Relaxed crystal structures

Ga3O3N (R-3m), relaxed in r2SCAN+rVV10:
{"group": "R-3m", "cell": {"a": 5.828, "c": 14.522}, "sites": [["Ga", "3a", 0, 0, 0], ["Ga", "6c", 0, 0, 0.3632], ["Ga", "9d", 0.5, 0, 0.5], ["O", "18h", 0.1596, 0.8404, 0.0806], ["N", "6c", 0, 0, 0.2332]]}

Zr3O3N2 (Cmcm), relaxed in r2SCAN+rVV10:
{"group": "Cmcm", "cell": {"a": 4.042, "b": 10.622, "c": 10.62}, "sites": [["Zr", "4c", 0, 0.191, 0.25], ["Zr", "8f", 0, 0.1433, 0.5579], ["O", "4c", 0, 0.7531, 0.25], ["O", "8f", 0, 0.0436, 0.1159], ["N", "8f", 0, 0.2991, 0.0788]]}

Zr3O3N2 (Cmcm), relaxed in r2SCAN+rVV10:
{"group": "Cmcm", "cell": {"a": 3.897, "b": 10.848, "c": 10.865}, "sites": [["Zr", "4c", 0, 0.1771, 0.25], ["Zr", "8f", 0, 0.1293, 0.5606], ["O", "4c", 0, 0.7564, 0.25], ["N", "8f", 0, 0.0492, 0.1127], ["O", "8f", 0, 0.3041, 0.0757]]}

TaON (P21/c), relaxed in r2SCAN+rVV10:
{"group": "P2_1/c", "cell": {"a": 4.958, "b": 5.028, "c": 5.174, "beta": 99.59}, "sites": [["Ta", "4e", 0.2068, 0.0452, 0.284], ["O", "4e", 0.4375, 0.1733, 0.6541], ["N", "4e", 0.0569, 0.7439, 0.5204]]}

Ga2TiO5 (Cmcm), relaxed in r2SCAN+rVV10:
{"group": "Cmcm", "cell": {"a": 3.618, "b": 9.778, "c": 9.958}, "sites": [["Ga", "8f", 0, 0.1374, 0.0581], ["Ti", "4c", 0, 0.8206, 0.25], ["O", "4c", 0, 0.2494, 0.25], ["O", "8f", 0, 0.0461, 0.6188], ["O", "8f", 0, 0.3081, 0.5749]]}

In3GaO6 (R3), relaxed in r2SCAN+rVV10:
{"group": "R3", "cell": {"a": 5.369, "c": 14.164}, "sites": [["Ga", "3a", 0, 0, 0.352], ["In", "3a", 0, 0, 0.1378], ["In", "3a", 0, 0, 0.6416], ["In", "3a", 0, 0, 0.8575], ["O", "9b", 0.2899, 0.008, 0.254], ["O", "9b", 0.0394, 0.6967, 0.4155]]}
